Relaxed surfaces of ZrRuSi (P-62m)

Miller indices refer to the conventional cell with roughly a = 6.7 Å, c = 3.7 Å. A slab's termination, or an adsorbate's site, needn't be the most stable one. Unless it was free, the lattice is the bulk crystal's, which may come from another functional.

A (0001) slab (6 Ru, 6 Si and 6 Zr atoms), relaxed in RPBE with the first 9 atoms held:
18
Lattice="6.7375 0 0 -3.3687 5.8348 0 0 0 20.5947" pbc="T T F"
Si 0 0 6.265
Zr 3.94 0 6.373
Zr 1.399 2.422 6.373
Zr -1.97 3.412 6.373
Ru 1.646 0 8.115
Ru -0.823 1.425 8.115
Si 3.369 1.945 8.115
Si 0 3.89 8.115
Ru 2.546 4.409 8.115
Zr 3.897 0 10.031
Zr 1.42 2.46 10.031
Zr -1.948 3.375 10.031
Si 0 0 10.086
Ru 1.904 0 11.626
Ru -0.952 1.649 11.626
Ru 2.416 4.185 11.626
Si 3.369 1.945 12.078
Si 0 3.89 12.078

A (0001) slab (6 Ru, 6 Si and 6 Zr atoms), relaxed in RPBE with the first 9 atoms held:
18
Lattice="6.7375 0 0 -3.3687 5.8348 0 0 0 20.5947" pbc="T T F"
Si 3.369 1.945 6.086
Si 0 3.89 6.086
Ru 1.892 0 6.549
Ru -0.946 1.639 6.549
Ru 2.423 4.196 6.549
Si 0 0 8.115
Zr 3.942 0 8.115
Zr 1.398 2.421 8.115
Zr -1.971 3.414 8.115
Si 3.369 1.945 9.99
Si 0 3.89 9.99
Ru 1.659 0 10.114
Ru -0.829 1.437 10.114
Ru 2.539 4.398 10.114
Zr 3.924 0 11.766
Zr 1.407 2.436 11.766
Zr -1.962 3.398 11.766
Si 0 0 11.944

A (0001) slab with H added as an adsorbate (1 H, 6 Ru, 6 Si and 6 Zr atoms), relaxed in RPBE with the first 9 atoms held:
19
Lattice="6.7375 0 0 -3.3687 5.8348 0 0 0 20.5947" pbc="T T F"
Si 3.369 1.945 6.086
Si 0 3.89 6.086
Ru 1.892 0 6.549
Ru -0.946 1.639 6.549
Ru 2.423 4.196 6.549
Si 0 0 8.115
Zr 3.942 0 8.115
Zr 1.398 2.421 8.115
Zr -1.971 3.414 8.115
Si 3.368 1.945 10.01
Si 0 3.89 9.957
Ru -0.823 1.436 10.129
Ru 2.536 4.404 10.13
Ru -1.713 5.83 10.13
Zr 1.38 2.47 11.78
Zr -1.921 3.404 11.779
Zr 0.541 5.796 11.78
Si 0.001 0.001 11.956
H -0.002 3.891 12.852
